Relaxed crystal structures

Ba4Nb4O11 (P4/mmm), relaxed in r2SCAN:
{"group": "P4/mmm", "cell": {"a": 5.786, "c": 8.23}, "sites": [["Ba", "2e", 0, 0.5, 0.5], ["Ba", "2f", 0, 0.5, 0], ["Nb", "2g", 0, 0, 0.2488], ["Nb", "2h", 0.5, 0.5, 0.2469], ["O", "1a", 0, 0, 0], ["O", "1b", 0, 0, 0.5], ["O", "1c", 0.5, 0.5, 0], ["O", "8r", 0.2504, 0.2504, 0.2504]]}

Sr4Nb4O11 (P4/mmm), relaxed in r2SCAN:
{"group": "P4/mmm", "cell": {"a": 5.708, "c": 8.013}, "sites": [["Sr", "2e", 0, 0.5, 0.5], ["Sr", "2f", 0, 0.5, 0], ["Nb", "2g", 0, 0, 0.2494], ["Nb", "2h", 0.5, 0.5, 0.2547], ["O", "1a", 0, 0, 0], ["O", "1b", 0, 0, 0.5], ["O", "1c", 0.5, 0.5, 0], ["O", "8r", 0.2503, 0.2503, 0.2523]]}

Ba4Ta4O11 (P4/mmm), relaxed in r2SCAN:
{"group": "P4/mmm", "cell": {"a": 5.776, "c": 8.186}, "sites": [["Ba", "2e", 0, 0.5, 0.5], ["Ba", "2f", 0, 0.5, 0], ["Ta", "2g", 0, 0, 0.2487], ["Ta", "2h", 0.5, 0.5, 0.2502], ["O", "1a", 0, 0, 0], ["O", "1b", 0, 0, 0.5], ["O", "1c", 0.5, 0.5, 0], ["O", "8r", 0.2501, 0.2501, 0.25]]}

Ra4Ta4O11 (P4/mmm), relaxed in r2SCAN:
{"group": "P4/mmm", "cell": {"a": 5.825, "c": 8.353}, "sites": [["Ra", "2e", 0, 0.5, 0.5], ["Ra", "2f", 0, 0.5, 0], ["Ta", "2g", 0, 0, 0.2479], ["Ta", "2h", 0.5, 0.5, 0.2459], ["O", "1a", 0, 0, 0], ["O", "1b", 0, 0, 0.5], ["O", "1c", 0.5, 0.5, 0], ["O", "8r", 0.2502, 0.2502, 0.2488]]}

Ra4Nb4O11 (P4/mmm), relaxed in r2SCAN:
{"group": "P4/mmm", "cell": {"a": 5.841, "c": 8.387}, "sites": [["Ra", "2e", 0, 0.5, 0.5], ["Ra", "2f", 0, 0.5, 0], ["Nb", "2g", 0, 0, 0.2481], ["Nb", "2h", 0.5, 0.5, 0.2432], ["O", "1a", 0, 0, 0], ["O", "1b", 0, 0, 0.5], ["O", "1c", 0.5, 0.5, 0], ["O", "8r", 0.2504, 0.2504, 0.2493]]}

Sr4Mo4O11 (P4/mmm), relaxed in r2SCAN:
{"group": "P4/mmm", "cell": {"a": 5.623, "c": 7.905}, "sites": [["Sr", "2e", 0, 0.5, 0.5], ["Sr", "2f", 0, 0.5, 0], ["Mo", "2g", 0, 0, 0.2514], ["Mo", "2h", 0.5, 0.5, 0.2666], ["O", "1a", 0, 0, 0], ["O", "1b", 0, 0, 0.5], ["O", "1c", 0.5, 0.5, 0], ["O", "8r", 0.2499, 0.2499, 0.2567]]}
